Trigonal Na3ScCl6 from first principles

This crystal was built from Na3LuCl6 (R3; itself a constructed crystal) by replacing Lu by Sc.

Our DFT code relaxed the cell in HSE06, with our DFT code's soft PAW datasets, plane waves to 420 eV, Gaussian smearing of 0.02 eV. A copy was also relaxed with r2SCAN (our DFT code), PBEsol+SOC (our DFT code) and the machine-learned potential PET-OMat-S.

Computing times, on virtual CPUs of a shared AMD EPYC server
Method | k-points | One run
HSE06 (our DFT code) | 4×4×4 | 90 s on 2 CPUs
r2SCAN (our DFT code) | 4×4×4 | 36 s on 1 CPU
PBEsol+SOC (our DFT code) | 4×4×4 | 83 s on 2 CPUs
SCAN (VASP) | 4×4×4 | not given
HLE17 (VASP) | 4×4×4 | not given
r2SCAN0 (VASP) | 3×3×3 | not given
PET-OMat-S | n/a | under 1 s on 1 CPU
One run is the wall time to compute the 10-atom cell from scratch, at fixed geometry with those k-points, plus any analysis of its bands, orbitals and charges, which differs between methods.

The crystal is trigonal (R3). Its primitive cell in extended XYZ format, in Å:
10
Lattice="3.4411 1.9867 6.1322 -3.4411 1.9867 6.1322 0 -3.9734 6.1322" pbc="T T T"
Na 0 0 0.024
Na 0 0 14.724
Na 0 0 9.378
Cl 2.584 0.08 10.471
Cl -1.222 -2.277 10.471
Cl -1.361 2.197 10.471
Cl 1.06 -1.672 7.24
Cl -1.978 -0.082 7.24
Cl 0.918 1.754 7.24
Sc 0 0 5.698

Na has 6 Cl at 2.76 to 2.92 Å; Sc has 6 Cl at 2.49 to 2.51 Å.

Method | Band gap (eV) | Formation energy (eV/atom) | Volume per atom (Å³) | Bulk modulus (GPa)
HSE06 | 5.78 | −2.113 | 25.15 | n/a
r2SCAN | 4.58 | −2.246 | 24.58 | n/a
PBEsol+SOC | 4.12 | n/a | 24.40 | n/a
PET-OMat-S | n/a | −2.113 | 25.62 | 22

In HSE06 the gap is nearly direct. Local-orbital PBEsol in the program CP2K has no result, as its relaxation didn't settle in 14 steps.

At 0 K, PET-OMat-S finds no imaginary vibration in a supercell of 80 atoms.